Relaxed surfaces of Mg3CdSe4 (P-43m)

Miller indices refer to the conventional cell with roughly a = 6.0 Å. A slab's termination, or an adsorbate's site, needn't be the most stable one. Unless it was free, the lattice is the bulk crystal's, which may come from another functional.

A (110) slab (3 Cd, 9 Mg and 12 Se atoms), relaxed in r2SCAN+rVV10 with the first 8 atoms held:
24
Lattice="5.9701 0 0 0 8.443 0 0 0 24.9814" pbc="T T F"
Cd 0 0 11.411
Se 4.444 2.158 11.411
Mg 0 4.221 11.411
Se 4.444 6.285 11.411
Mg 2.985 2.111 13.522
Se 1.526 4.221 13.475
Mg 2.985 6.332 13.522
Se 1.526 0 13.57
Se 4.34 2.062 7.058
Se 4.34 6.381 7.058
Mg 5.622 0 7.616
Cd 5.573 4.221 7.661
Mg 3.021 2.11 9.233
Mg 3.021 6.333 9.233
Se 1.555 0 9.267
Se 1.56 4.221 9.375
Se 4.473 2.078 15.614
Se 4.473 6.365 15.614
Mg 0.02 0 15.696
Cd 0.077 4.221 15.727
Mg 2.62 2.1 17.332
Mg 2.62 6.343 17.332
Se 1.382 0 17.843
Se 1.464 4.221 17.958

A (210) slab (8 Cd, 24 Mg and 32 Se atoms), relaxed in r2SCAN+rVV10 with the first 24 atoms held:
64
Lattice="11.9401 0 0 0 13.3495 0 0 0 25.0596" pbc="T T F"
Se 1.526 7.327 10.573
Se 7.496 7.327 10.573
Cd 0 2.67 11.195
Cd 5.97 2.67 11.195
Mg 2.985 9.345 11.195
Mg 8.955 9.345 11.195
Se 1.526 11.362 11.817
Se 7.496 11.362 11.817
Se 4.444 4.718 11.877
Se 10.414 4.718 11.877
Mg 2.985 0 12.53
Mg 8.955 0 12.53
Mg 0 6.675 12.53
Mg 5.97 6.675 12.53
Se 1.526 1.987 13.242
Se 7.496 1.987 13.242
Se 4.444 8.632 13.182
Se 10.414 8.632 13.182
Mg 2.985 4.005 13.865
Mg 8.955 4.005 13.865
Cd 0 10.68 13.865
Cd 5.97 10.68 13.865
Se 1.526 6.022 14.487
Se 7.496 6.022 14.487
Se 3.768 6.049 7.628
Se 10.606 6.089 7.746
Mg 4.124 12.075 7.742
Se 1.722 12.808 7.722
Se 6.637 12.798 7.65
Mg 1.137 5.779 7.982
Mg 8.187 1.143 8.819
Mg 2.689 1.365 8.942
Cd 5.435 7.568 8.907
Se 1.44 3.48 9.145
Se 7.321 3.466 9.067
Cd 11.339 8.155 9.051
Se 4.432 9.99 9.196
Se 10.212 10.359 9.213
Mg 9.036 5.241 9.716
Mg 0.101 12.068 9.723
Mg 3.118 5.25 9.921
Mg 6.048 11.865 9.901
Se 10.315 0.659 10.355
Se 4.46 0.574 10.569
Se 10.43 12.775 14.49
Se 4.345 12.691 14.705
Mg 9.088 8.099 15.139
Mg 0.078 1.485 15.159
Mg 6.071 1.281 15.337
Mg 3.066 8.109 15.344
Se 4.242 2.99 15.847
Se 10.402 3.359 15.863
Se 7.411 9.87 15.914
Cd 5.369 5.195 16.009
Se 1.351 9.883 15.993
Mg 8.659 11.984 16.117
Cd 11.405 5.782 16.153
Mg 2.217 12.206 16.241
Mg 7.107 7.57 17.077
Se 7.692 0.542 17.338
Mg 10.094 1.275 17.317
Se 4.636 7.26 17.314
Se 0.667 0.551 17.41
Se 9.738 7.301 17.431

A (331) slab (8 Cd, 24 Mg and 32 Se atoms), relaxed in r2SCAN+rVV10 with the first 27 atoms held:
64
Lattice="8.443 0 0 4.2215 18.401 0 0 0 24.3485" pbc="T T F"
Se 2.158 2.388 9.96
Se 6.285 2.388 9.96
Se 4.221 11.644 10.022
Mg 4.221 3.874 10.31
Cd 8.443 3.874 10.31
Mg 6.332 13.074 10.31
Mg 10.554 13.074 10.31
Se 2.158 8.199 11.33
Se 6.285 8.199 11.33
Se 8.443 17.476 11.299
Se 4.221 17.454 11.392
Mg 2.111 0.484 11.68
Mg 6.332 0.484 11.68
Mg 4.221 9.685 11.68
Cd 8.443 9.685 11.68
Se 4.221 4.886 12.669
Se 6.285 14.01 12.699
Se 10.601 14.01 12.699
Se 8.443 4.864 12.761
Mg 2.111 6.295 13.05
Mg 6.332 6.295 13.05
Mg 4.221 15.496 13.05
Cd 8.443 15.496 13.05
Se 4.221 10.697 14.038
Se 2.063 1.42 14.069
Se 6.38 1.42 14.069
Se 8.443 10.675 14.131
Se 6.412 9.054 7.135
Se 10.473 9.054 7.135
Se 4.221 18.344 7.064
Se 8.443 18.268 7.163
Mg 2.111 0.905 7.887
Mg 6.332 0.905 7.887
Cd 4.221 10.029 7.924
Mg 8.443 10.178 7.968
Se 8.443 5.73 8.552
Se 6.388 14.86 8.602
Se 10.498 14.86 8.602
Se 4.221 5.752 8.696
Cd 4.221 16.261 8.676
Mg 2.1 7.083 8.772
Mg 6.343 7.083 8.772
Mg 8.443 16.282 8.754
Se 8.443 11.673 10.038
Cd 4.221 2.942 14.437
Mg 8.443 2.906 14.414
Mg 6.343 12.111 14.417
Mg 10.543 12.111 14.417
Cd 4.221 8.484 15.217
Mg 8.443 8.486 15.215
Mg 6.333 17.665 15.215
Mg 10.553 17.665 15.215
Se 2.067 7.125 15.61
Se 6.375 7.125 15.61
Se 4.221 16.378 15.584
Se 8.443 16.434 15.746
Cd 4.221 13.973 16.632
Mg 8.443 14.072 16.636
Mg 2.111 4.801 16.659
Mg 6.332 4.801 16.659
Se 8.443 3.553 16.915
Se 6.398 12.713 16.93
Se 10.488 12.713 16.93
Se 4.221 3.586 17.044

A (310) slab (6 Cd, 18 Mg and 24 Se atoms), relaxed in r2SCAN+rVV10 with the first 24 atoms held:
48
Lattice="5.9701 0 0 0 18.879 0 0 0 28.5393" pbc="T T F"
Cd 0 1.888 11.91
Mg 0 11.327 11.91
Se 1.526 16.068 11.867
Se 1.526 6.586 11.952
Se 4.444 13.173 12.832
Se 4.444 3.818 12.875
Mg 2.985 8.496 12.854
Mg 2.985 17.935 12.854
Se 1.526 0.923 13.84
Mg 0 5.664 13.798
Se 1.526 10.405 13.755
Cd 0 15.103 13.798
Mg 2.985 2.832 14.742
Se 4.444 7.509 14.72
Mg 2.985 12.271 14.742
Se 4.444 17.034 14.763
Se 1.526 4.741 15.643
Mg 0 0 15.686
Cd 0 9.44 15.686
Se 1.526 14.138 15.728
Se 4.444 1.845 16.608
Mg 2.985 6.608 16.63
Mg 2.985 16.047 16.63
Se 4.444 11.37 16.651
Se 1.22 18.053 8.158
Se 4.499 14.969 9.156
Mg 2.341 0.987 9.421
Mg 2.928 16.795 9.351
Se 1.194 3.083 9.871
Se 1.292 12.371 9.952
Mg 5.88 16.888 10.007
Mg 2.942 10.64 10.115
Se 4.271 18.825 10.814
Mg 2.957 14.033 10.945
Se 4.666 9.275 11.048
Mg 2.633 4.538 11.303
Cd 5.566 4.02 17.196
Se 1.734 18.142 17.494
Mg 5.933 13.262 17.566
Se 1.483 8.504 17.683
Cd 0.006 16.629 18.304
Mg 2.893 10.499 18.514
Se 4.248 14.922 18.601
Se 4.201 5.623 18.66
Mg 5.461 7.692 19.014
Se 1.644 12.557 19.432
Cd 5.88 11.007 20.161
Se 4.151 9.309 20.479

A (110) slab (6 Cd, 18 Mg and 24 Se atoms), relaxed in r2SCAN+rVV10:
48
Lattice="8.443 0 0 0 11.9401 0 0 0 27.1397" pbc="T T F"
Se 0 10.423 6.994
Se 4.221 10.479 7.131
Mg 2.102 9.404 7.737
Mg 6.341 9.404 7.737
Cd 0 0.195 9.046
Mg 4.221 0.156 9.138
Se 2.164 1.625 9.172
Se 6.279 1.625 9.172
Se 2.151 7.382 9.35
Se 6.292 7.382 9.35
Mg 4.221 6.065 9.889
Cd 0 6.099 9.996
Se 4.221 10.359 11.243
Se 0 10.362 11.292
Mg 2.114 2.742 11.378
Mg 6.329 2.742 11.378
Mg 2.106 8.944 11.516
Mg 6.337 8.944 11.516
Se 4.221 4.256 11.565
Se 0 4.235 11.708
Mg 0 11.8 13.39
Cd 4.221 11.807 13.425
Se 2.06 7.368 13.544
Se 6.383 7.368 13.544
Se 2.06 1.398 13.596
Se 6.383 1.398 13.596
Mg 0 5.83 13.749
Cd 4.221 5.836 13.715
Se 0 10.205 15.431
Mg 2.106 2.973 15.623
Mg 6.337 2.973 15.623
Se 4.221 10.226 15.575
Se 0 4.392 15.847
Mg 2.114 8.712 15.762
Mg 6.329 8.712 15.762
Se 4.221 4.389 15.897
Cd 0 0.129 17.143
Mg 4.221 0.095 17.251
Se 2.151 1.412 17.79
Se 6.292 1.412 17.79
Mg 4.221 6.126 18.002
Se 2.164 7.595 17.967
Se 6.279 7.595 17.967
Cd 0 6.165 18.093
Mg 2.102 3.434 19.403
Mg 6.341 3.434 19.403
Se 4.221 4.509 20.009
Se 0 4.453 20.146
